Relaxed structures from a DFT study of an adlayer of AlF on Al/Co-terminated CoAl(110)

They can include metastable forms and reference structures, such as a clean host or a free molecule. Learned potentials proposed many of the starting structures, and made any amorphous part.

A slab (Al43Co32F11), relaxed in rev-vdW-DF2 with the first 32 atoms held:
86
Lattice="9.8332 0 0 -3.2777 9.2708 0 0 0 22.5" pbc="T T F"
Al 0 0 6
Co 2.458 0 6
Al 4.917 0 6
Co 7.375 0 6
Co -0.819 2.318 6
Al 1.639 2.318 6
Co 4.097 2.318 6
Al 6.555 2.318 6
Al -1.639 4.635 6
Co 0.819 4.635 6
Al 3.278 4.635 6
Co 5.736 4.635 6
Co -2.458 6.953 6
Al 0 6.953 6
Co 2.458 6.953 6
Al 4.917 6.953 6
Co 0.819 1.159 8.007
Al 3.278 1.159 8.007
Co 5.736 1.159 8.007
Al 8.194 1.159 8.007
Al 0 3.477 8.007
Co 2.458 3.477 8.007
Al 4.917 3.477 8.007
Co 7.375 3.477 8.007
Co -0.819 5.794 8.007
Al 1.639 5.794 8.007
Co 4.097 5.794 8.007
Al 6.555 5.794 8.007
Al -1.639 8.112 8.007
Co 0.819 8.112 8.007
Al 3.278 8.112 8.007
Co 5.736 8.112 8.007
Al 0.013 0.006 10.001
Al 1.654 2.301 10.013
Co 4.128 2.325 10.006
Co 9.011 2.321 9.984
Co 0.82 4.647 9.984
Al 3.292 4.638 10.005
Co 5.744 4.623 10.041
Al 4.901 6.94 10.02
Co 7.351 6.931 9.982
Al -0.004 6.953 10.049
Co 2.447 6.963 9.995
Co -0.802 9.269 10.027
Co 4.089 9.269 10.009
Al 6.567 2.319 10.059
Al 8.192 4.639 10.063
Al 1.646 9.265 10.06
Al 8.244 1.154 11.926
Al 0.034 3.462 11.866
Al 1.656 5.797 11.931
Al -1.698 8.007 11.887
Al 3.374 1.234 11.964
Al 4.946 3.442 12.049
Co 2.476 3.499 12.029
Al 6.57 5.771 12.011
Al 3.246 8.093 12.019
Co 5.703 8.132 12.02
Co 4.076 5.759 12.113
Co 0.956 1.09 12.21
Co 5.807 1.127 12.206
Co -0.744 5.812 12.328
Co 0.726 8.165 12.333
Co 7.378 3.436 12.373
Al 4.973 6.944 13.925
Al 1.419 2.538 13.971
Al 6.365 9.233 14.024
Al -1.049 4.327 14.084
Al 3.203 4.544 14.075
Al -0.957 9.159 14.062
Al 5.028 0.047 14.231
Al 7.01 1.892 14.28
Al 0.753 6.711 14.317
Al 6.279 4.585 14.54
Al -2.09 6.731 14.527
F 8.522 1.039 14.985
F 0.106 3.3 15.047
F 1.903 5.449 14.99
F 3.513 0.595 15.204
F 2.622 3.057 15.173
F 4.591 4.521 15.279
F 1.806 7.849 15.28
F 6.082 0.83 15.435
F 4.506 7.522 15.451
F 6.673 3.14 15.615
F -0.488 6.792 15.655

A slab (Al43Co32F11), relaxed in rev-vdW-DF2 with the first 32 atoms held:
86
Lattice="9.8332 0 0 -3.2777 9.2708 0 0 0 22.5" pbc="T T F"
Al 0 0 6
Co 2.458 0 6
Al 4.917 0 6
Co 7.375 0 6
Co -0.819 2.318 6
Al 1.639 2.318 6
Co 4.097 2.318 6
Al 6.555 2.318 6
Al -1.639 4.635 6
Co 0.819 4.635 6
Al 3.278 4.635 6
Co 5.736 4.635 6
Co -2.458 6.953 6
Al 0 6.953 6
Co 2.458 6.953 6
Al 4.917 6.953 6
Co 0.819 1.159 8.007
Al 3.278 1.159 8.007
Co 5.736 1.159 8.007
Al 8.194 1.159 8.007
Al 0 3.477 8.007
Co 2.458 3.477 8.007
Al 4.917 3.477 8.007
Co 7.375 3.477 8.007
Co -0.819 5.794 8.007
Al 1.639 5.794 8.007
Co 4.097 5.794 8.007
Al 6.555 5.794 8.007
Al -1.639 8.112 8.007
Co 0.819 8.112 8.007
Al 3.278 8.112 8.007
Co 5.736 8.112 8.007
Al 0.009 0.01 10.01
Co 2.461 0.014 10.027
Al 1.638 2.317 10.026
Co 4.093 2.319 10.019
Al 6.546 2.318 10.036
Co 9.005 2.325 9.973
Co 0.818 4.646 9.982
Al 3.277 4.63 10.028
Co 5.728 4.616 10.047
Al 8.175 4.653 10.029
Al 4.909 6.938 10.011
Co -2.455 6.963 10.016
Al -0.006 6.97 10.04
Co 2.457 6.956 9.995
Al 1.639 9.267 10.045
Co 4.091 9.261 10.002
Al -0.054 3.507 11.844
Al 8.203 1.175 11.889
Al 1.625 5.82 11.91
Al 3.315 1.193 11.987
Al 4.879 3.412 12.034
Al 6.569 5.81 11.956
Al -1.65 8.137 11.972
Al 3.256 8.095 11.993
Co 5.7 8.114 12.039
Co 5.776 1.132 12.145
Co 2.393 3.498 12.144
Co 0.873 1.169 12.237
Co 4.127 5.74 12.161
Co 0.809 8.144 12.222
Co 7.284 3.456 12.289
Co -0.821 5.908 12.284
Al 9.506 0.026 13.973
Al 1.168 2.71 14.031
Al -1.317 4.463 13.965
Al 3.079 4.728 13.998
Al 4.866 7.024 13.998
Al 6.933 1.908 14.209
Al 1.733 9.254 14.157
Al 2.167 0.234 14.326
Al 0.542 6.732 14.26
Al 5.943 4.58 14.462
Al -2.295 6.969 14.536
F 3.681 0.879 15.046
F 8.506 1.183 14.961
F -0.124 3.627 15.037
F 1.781 5.516 14.993
F 6.165 0.685 15.329
F 4.265 4.271 15.288
F 1.386 7.908 15.349
F 4.032 7.374 15.431
F 1.509 1.714 15.47
F 6.489 3.137 15.517
F -0.744 6.513 15.602

A slab (Al43Co32F11), relaxed in rev-vdW-DF2 with the first 32 atoms held:
86
Lattice="9.8332 0 0 -3.2777 9.2708 0 0 0 22.5" pbc="T T F"
Al 0 0 6
Co 2.458 0 6
Al 4.917 0 6
Co 7.375 0 6
Co -0.819 2.318 6
Al 1.639 2.318 6
Co 4.097 2.318 6
Al 6.555 2.318 6
Al -1.639 4.635 6
Co 0.819 4.635 6
Al 3.278 4.635 6
Co 5.736 4.635 6
Co -2.458 6.953 6
Al 0 6.953 6
Co 2.458 6.953 6
Al 4.917 6.953 6
Co 0.819 1.159 8.007
Al 3.278 1.159 8.007
Co 5.736 1.159 8.007
Al 8.194 1.159 8.007
Al 0 3.477 8.007
Co 2.458 3.477 8.007
Al 4.917 3.477 8.007
Co 7.375 3.477 8.007
Co -0.819 5.794 8.007
Al 1.639 5.794 8.007
Co 4.097 5.794 8.007
Al 6.555 5.794 8.007
Al -1.639 8.112 8.007
Co 0.819 8.112 8.007
Al 3.278 8.112 8.007
Co 5.736 8.112 8.007
Al 0.016 0.007 10.008
Co 2.467 0.005 10.036
Co 7.368 0.007 9.991
Al 1.646 2.301 10.029
Co 4.102 2.315 10.034
Al 6.554 2.328 10.047
Co 9.009 2.32 9.979
Co 0.816 4.63 9.985
Al 3.28 4.625 10.001
Co 5.734 4.628 10.046
Al 8.183 4.646 10.049
Al 4.909 6.948 9.998
Co -2.456 6.95 10.004
Al -0.008 6.961 10.042
Co 2.445 6.968 9.982
Al 4.916 0 10.054
Al 8.209 1.162 11.911
Al -0.026 3.472 11.864
Al 1.642 5.794 11.884
Al 3.322 1.18 12.024
Al 4.923 3.44 12.035
Co 4.06 5.78 12.05
Al 6.586 5.802 11.988
Al -1.66 8.083 11.973
Al 3.277 8.109 11.983
Co 5.721 8.117 11.998
Co 2.447 3.476 12.11
Co 0.872 1.117 12.246
Co 5.787 1.14 12.166
Co 0.79 8.124 12.243
Co -0.758 5.855 12.282
Co 7.325 3.491 12.353
Al 3.239 4.669 13.948
Al 5.016 6.873 13.886
Al 1.308 2.643 13.996
Al 5.088 0.021 14.147
Al -1.153 4.419 14.059
Al 6.142 9.218 14.055
Al 6.964 2.015 14.248
Al 0.873 6.705 14.267
Al 2.143 0.111 14.362
Al -1.989 6.785 14.561
Al 6.17 4.657 14.664
F 8.531 1.304 14.934
F 0.089 3.542 15.047
F 1.952 5.374 15.029
F 2.151 7.765 15.085
F 4.392 4.121 15.232
F 5.042 8.12 15.209
F 3.679 0.296 15.277
F 6.101 0.877 15.366
F 1.783 1.7 15.427
F -0.272 6.836 15.635
F 6.669 3.208 15.67

A slab (Al44Co32F12), relaxed in rev-vdW-DF2 with the first 32 atoms held:
88
Lattice="9.8332 0 0 -3.2777 9.2708 0 0 0 22.5" pbc="T T F"
Al 0 0 6
Co 2.458 0 6
Al 4.917 0 6
Co 7.375 0 6
Co -0.819 2.318 6
Al 1.639 2.318 6
Co 4.097 2.318 6
Al 6.555 2.318 6
Al -1.639 4.635 6
Co 0.819 4.635 6
Al 3.278 4.635 6
Co 5.736 4.635 6
Co -2.458 6.953 6
Al 0 6.953 6
Co 2.458 6.953 6
Al 4.917 6.953 6
Co 0.819 1.159 8.007
Al 3.278 1.159 8.007
Co 5.736 1.159 8.007
Al 8.194 1.159 8.007
Al 0 3.477 8.007
Co 2.458 3.477 8.007
Al 4.917 3.477 8.007
Co 7.375 3.477 8.007
Co -0.819 5.794 8.007
Al 1.639 5.794 8.007
Co 4.097 5.794 8.007
Al 6.555 5.794 8.007
Al -1.639 8.112 8.007
Co 0.819 8.112 8.007
Al 3.278 8.112 8.007
Co 5.736 8.112 8.007
Co 2.452 0.004 9.983
Co -0.812 2.312 10.02
Co 4.09 2.323 9.984
Al 6.563 2.313 10.012
Al -1.631 4.63 10.012
Co 0.826 4.631 10.019
Co 5.729 4.641 9.984
Al 0.007 6.947 10.012
Co 2.466 6.948 10.02
Co 7.368 6.957 9.984
Al 1.646 9.266 10.012
Co 4.104 9.266 10.02
Al 9.825 0.005 10.051
Al 1.631 2.323 10.05
Al 3.269 4.642 10.051
Al 4.908 6.96 10.051
Al 3.282 1.155 11.911
Al 4.921 3.474 11.911
Al 6.561 5.791 11.91
Al -1.634 8.109 11.911
Al 8.187 1.164 11.992
Al -0.007 3.481 11.991
Al 1.632 5.8 11.991
Al 3.27 8.117 11.992
Co 5.742 1.154 12.078
Co 7.382 3.472 12.08
Co -0.812 5.79 12.08
Co 0.826 8.108 12.078
Co 0.824 1.155 12.206
Co 2.464 3.473 12.205
Co 4.103 5.791 12.209
Co 5.741 8.108 12.207
Al 4.766 0.108 14.076
Al 6.403 2.425 14.075
Al 8.044 4.741 14.079
Al -0.15 7.061 14.077
Al 2.108 0.248 14.162
Al 3.746 2.566 14.162
Al 5.387 4.883 14.161
Al 7.025 7.2 14.161
Al -0.039 1.764 14.285
Al 1.601 4.082 14.283
Al 3.24 6.399 14.288
Al 4.88 8.718 14.286
F 8.42 1 15.19
F 0.226 3.317 15.187
F 1.863 5.634 15.189
F 3.502 7.952 15.188
F 5.889 1.049 15.296
F 7.528 3.369 15.297
F -0.667 5.686 15.298
F 0.973 8.003 15.296
F 1.089 0.969 15.515
F 2.726 3.284 15.514
F 4.367 5.603 15.515
F 6.006 7.921 15.515

A slab (Al44Co32F12), relaxed in rev-vdW-DF2 with the first 32 atoms held:
88
Lattice="9.8332 0 0 -3.2777 9.2708 0 0 0 22.5" pbc="T T F"
Al 0 0 6
Co 2.458 0 6
Al 4.917 0 6
Co 7.375 0 6
Co -0.819 2.318 6
Al 1.639 2.318 6
Co 4.097 2.318 6
Al 6.555 2.318 6
Al -1.639 4.635 6
Co 0.819 4.635 6
Al 3.278 4.635 6
Co 5.736 4.635 6
Co -2.458 6.953 6
Al 0 6.953 6
Co 2.458 6.953 6
Al 4.917 6.953 6
Co 0.819 1.159 8.007
Al 3.278 1.159 8.007
Co 5.736 1.159 8.007
Al 8.194 1.159 8.007
Al 0 3.477 8.007
Co 2.458 3.477 8.007
Al 4.917 3.477 8.007
Co 7.375 3.477 8.007
Co -0.819 5.794 8.007
Al 1.639 5.794 8.007
Co 4.097 5.794 8.007
Al 6.555 5.794 8.007
Al -1.639 8.112 8.007
Co 0.819 8.112 8.007
Al 3.278 8.112 8.007
Co 5.736 8.112 8.007
Al -0.001 0.001 10.043
Al 4.932 0.026 10.033
Al 1.621 2.301 10.007
Co 4.069 2.344 9.981
Co 9.002 2.32 10.014
Al -1.64 4.636 10.043
Co 0.831 4.62 10.011
Co 5.76 4.623 9.98
Al 3.293 4.662 10.033
Al -0.018 6.937 10.007
Co 2.43 6.98 9.981
Co 7.363 6.956 10.015
Co -0.808 9.255 10.011
Co 4.121 9.258 9.98
Al 6.541 2.298 10.092
Al 4.902 6.933 10.092
Al 3.358 1.129 11.937
Al 4.867 3.479 11.927
Al 1.719 5.764 11.937
Al 3.228 8.115 11.927
Al 8.151 1.255 12.026
Al 6.512 5.89 12.026
Co 0.857 1.152 12.082
Co 2.388 3.397 12.065
Al -0.014 3.473 12.055
Co 7.388 3.622 12.137
Co -0.782 5.787 12.082
Co 0.749 8.033 12.064
Al -1.653 8.109 12.055
Co 5.749 8.258 12.137
Co 6.095 1.811 13.357
Co 4.456 6.448 13.357
Al 3.171 4.611 13.831
Al 1.532 9.246 13.831
Al 1.924 2.167 13.985
Al 0.284 6.803 13.985
Al 0.096 0.197 14.118
Al 5.85 4.197 14.144
Al -1.543 4.833 14.118
Al 4.21 8.834 14.144
Al 7.749 1.982 14.939
Al 6.11 6.616 14.938
F 0.923 1.391 15.31
F 3.185 2.317 15.343
F -0.715 6.027 15.31
F 1.546 6.954 15.342
F -1.085 3.43 15.354
F -2.724 8.064 15.353
Al 5.031 1.964 15.469
Al 3.392 6.6 15.468
F 4.433 0.263 15.722
F 2.793 4.899 15.72
F 5.175 3.704 15.917
F 3.538 8.34 15.917
F 6.657 1.809 16.447
F 5.017 6.443 16.446

A slab (Al44Co32F12), relaxed in rev-vdW-DF2 with the first 32 atoms held:
88
Lattice="9.8332 0 0 -3.2777 9.2708 0 0 0 22.5" pbc="T T F"
Al 0 0 6
Co 2.458 0 6
Al 4.917 0 6
Co 7.375 0 6
Co -0.819 2.318 6
Al 1.639 2.318 6
Co 4.097 2.318 6
Al 6.555 2.318 6
Al -1.639 4.635 6
Co 0.819 4.635 6
Al 3.278 4.635 6
Co 5.736 4.635 6
Co -2.458 6.953 6
Al 0 6.953 6
Co 2.458 6.953 6
Al 4.917 6.953 6
Co 0.819 1.159 8.007
Al 3.278 1.159 8.007
Co 5.736 1.159 8.007
Al 8.194 1.159 8.007
Al 0 3.477 8.007
Co 2.458 3.477 8.007
Al 4.917 3.477 8.007
Co 7.375 3.477 8.007
Co -0.819 5.794 8.007
Al 1.639 5.794 8.007
Co 4.097 5.794 8.007
Al 6.555 5.794 8.007
Al -1.639 8.112 8.007
Co 0.819 8.112 8.007
Al 3.278 8.112 8.007
Co 5.736 8.112 8.007
Co -0.786 2.343 9.943
Al 4.91 0.008 10.019
Co 7.37 0.015 10.01
Al 1.643 2.316 9.989
Co 4.115 2.32 9.997
Al 6.561 2.337 10.022
Co 0.799 4.628 10.008
Al 3.283 4.648 10.017
Co 5.74 4.661 10.017
Al -0.027 6.944 10.03
Co 2.428 6.931 9.985
Co -0.833 9.258 10.021
Al 6.548 9.263 10.031
Al 8.174 4.634 10.076
Co 7.358 6.946 10.071
Al 4.91 6.957 10.065
Al 8.232 1.343 11.842
Al 3.287 1.165 11.95
Al 4.952 3.468 11.905
Al 3.192 8.04 11.868
Co 2.464 3.434 12.012
Al -0.069 3.528 12.009
Al 1.602 5.737 11.983
Co 0.824 1.214 12.056
Al 6.543 5.801 12.069
Al -1.674 8.143 12.062
Co 0.782 8.105 12.085
Co -0.798 5.841 12.192
Co 3.987 5.805 12.212
Co 5.811 1.058 12.273
Co 5.651 8.238 12.282
Co 7.304 3.514 12.712
Al 7.419 0.056 13.876
Al 1.606 2.469 13.947
Al 3.503 4.162 13.987
Al 0.17 0.339 14.146
Al 0.177 6.908 14.11
Al 1.259 9.259 14.061
Al 5.612 2.331 14.247
Al 6.023 7.152 14.337
Al -1.45 4.919 14.35
Al 3.296 6.699 14.352
Al 5.844 4.737 14.519
Al 8.295 2.324 14.562
F 2.803 8.579 15.048
F 1.732 6.303 15.096
F 4.396 1.377 15.239
F 2.29 3.594 15.239
F 0.167 8.38 15.203
F 1.37 1.265 15.267
F -0.463 3.542 15.327
F -2.834 8.241 15.378
F -0.719 6.115 15.474
F 4.569 7.123 15.601
F 6.827 2.105 15.682
F 7.14 4.68 15.814

A slab (Al46Co32F14), relaxed in rev-vdW-DF2 with the first 32 atoms held:
92
Lattice="9.8332 0 0 -3.2777 9.2708 0 0 0 22.5" pbc="T T F"
Al 0 0 6
Co 2.458 0 6
Al 4.917 0 6
Co 7.375 0 6
Co -0.819 2.318 6
Al 1.639 2.318 6
Co 4.097 2.318 6
Al 6.555 2.318 6
Al -1.639 4.635 6
Co 0.819 4.635 6
Al 3.278 4.635 6
Co 5.736 4.635 6
Co -2.458 6.953 6
Al 0 6.953 6
Co 2.458 6.953 6
Al 4.917 6.953 6
Co 0.819 1.159 8.007
Al 3.278 1.159 8.007
Co 5.736 1.159 8.007
Al 8.194 1.159 8.007
Al 0 3.477 8.007
Co 2.458 3.477 8.007
Al 4.917 3.477 8.007
Co 7.375 3.477 8.007
Co -0.819 5.794 8.007
Al 1.639 5.794 8.007
Co 4.097 5.794 8.007
Al 6.555 5.794 8.007
Al -1.639 8.112 8.007
Co 0.819 8.112 8.007
Al 3.278 8.112 8.007
Co 5.736 8.112 8.007
Co 8.965 2.298 9.936
Co 7.326 6.933 9.936
Al 4.937 0.017 10.03
Al 1.644 2.276 10.049
Co 4.085 2.351 9.978
Co 5.778 4.626 9.981
Al 3.298 4.652 10.031
Al 0.005 6.912 10.049
Co 2.446 6.986 9.978
Co 4.139 9.261 9.981
Al 0.021 0.019 10.079
Al 6.543 2.301 10.089
Co 0.864 4.624 10.058
Al -1.618 4.655 10.079
Al 4.904 6.936 10.09
Co -0.775 9.259 10.058
Al -0.068 3.253 11.838
Al -1.707 7.888 11.838
Al 4.9 3.51 11.902
Al 3.26 8.146 11.902
Al 3.518 1.245 11.979
Al 8.148 1.224 12.024
Al 1.876 5.88 11.979
Al 6.509 5.859 12.023
Co 2.348 3.399 12.219
Co 7.407 3.643 12.197
Co 0.71 8.034 12.218
Co 5.768 8.278 12.197
Co 1.06 1.007 12.433
Co -0.58 5.643 12.435
Co 6.165 1.898 13.382
Co 4.525 6.534 13.382
Al 5.024 0.042 13.834
Al 0.841 4.362 13.768
Al 3.385 4.677 13.832
Al -0.796 8.998 13.768
Al 5.891 4.169 14.135
Al 4.252 8.805 14.135
Al 2.075 2.197 14.438
Al 0.434 6.832 14.44
Al -0.003 0.405 14.46
Al -1.643 5.043 14.461
Al 7.767 1.988 15.026
Al 6.127 6.624 15.024
F 1.004 3.473 15.292
F -0.636 8.11 15.292
Al 5.155 1.979 15.58
F 8.352 3.545 15.636
Al 3.514 6.614 15.581
F 6.713 8.181 15.635
F 1.169 1.126 15.696
F 3.371 2.325 15.719
F -0.472 5.763 15.699
F 1.731 6.961 15.72
F 4.691 0.249 15.751
F 3.053 4.884 15.751
F 5.404 3.749 15.936
F 3.763 8.384 15.937
F 6.694 1.735 16.553
F 5.054 6.37 16.552
